Relaxed structures: P4/mmm NbRu(101) on P3121 Te(10-10)

2 cells of NbRu(101) on 1 of Te(10-10), with [10-1] along [1-210]; the film is strained by −2.0% and −2.1% in the plane and +2.5% along its normal. The learned potential PET-MAD placed the film on the substrate, for up to three pairs of terminations. DFT then relaxed up to 6 Å on each side of the interface, with the rest of the substrate held and the rest of the film rigid, and the same atoms of each slab alone.

The interface (12 Nb, 12 Ru and 18 Te atoms), relaxed in r2SCAN+rVV10:
42
Lattice="4.4666 0 0 0 5.9503 0 0 0 50.4" pbc="T T F"
Te 2.749 5.838 7.462
Te 1.069 1.902 8.375
Te 2.817 3.876 9.487
Te 0.573 5.936 11.383
Te 3.282 1.983 12.396
Te 0.592 3.967 13.422
Te 2.826 0 15.238
Te 1.048 1.983 16.264
Te 2.826 3.967 17.29
Te 0.592 0 19.106
Te 3.282 1.983 20.132
Te 0.592 3.967 21.158
Te 2.826 0 22.974
Te 1.048 1.983 24
Te 3.263 4.501 25.238
Te 0.26 0.808 26.316
Te 3.041 0.125 29.139
Te 1.004 3.121 29.124
Nb 4.257 1.629 31.105
Nb 4.259 4.596 31.123
Ru 1.874 0.137 31.562
Ru 2.173 3.11 31.558
Ru 4.222 0.137 33.64
Nb 2.013 1.625 33.618
Ru 4.271 3.111 33.644
Nb 2.014 4.598 33.616
Ru 2.037 0.137 35.837
Ru 2.031 3.112 35.835
Nb 4.28 1.622 35.971
Nb 4.28 4.601 35.97
Ru 0.219 0.139 38.227
Nb 2.452 1.626 38.227
Ru 0.219 3.114 38.227
Nb 2.452 4.601 38.227
Nb 0.688 1.628 40.503
Nb 0.688 4.603 40.503
Ru 2.957 0.139 40.72
Ru 2.957 3.114 40.72
Ru 0.712 0.141 42.674
Ru 0.712 3.116 42.674
Nb 2.929 1.629 42.917
Nb 2.929 4.604 42.917

The strained slab of P4/mmm NbRu(101) alone (12 Nb and 12 Ru atoms), relaxed in r2SCAN+rVV10:
24
Lattice="4.4666 0 0 0 5.9503 0 0 0 25.6" pbc="T T F"
Nb 4.217 1.657 6.971
Nb 4.217 4.632 6.971
Ru 1.992 0.17 7.229
Ru 1.992 3.145 7.229
Ru 4.207 0.17 9.313
Nb 1.974 1.657 9.329
Ru 4.207 3.145 9.313
Nb 1.974 4.632 9.329
Ru 2.013 0.17 11.503
Ru 2.013 3.145 11.503
Nb 4.255 1.657 11.738
Nb 4.255 4.632 11.738
Ru 0.316 0.17 13.951
Nb 2.55 1.658 13.951
Ru 0.316 3.145 13.951
Nb 2.55 4.633 13.951
Nb 0.785 1.659 16.227
Nb 0.785 4.635 16.227
Ru 3.055 0.171 16.445
Ru 3.055 3.146 16.445
Ru 0.809 0.172 18.398
Ru 0.809 3.148 18.398
Nb 3.026 1.66 18.641
Nb 3.026 4.635 18.641
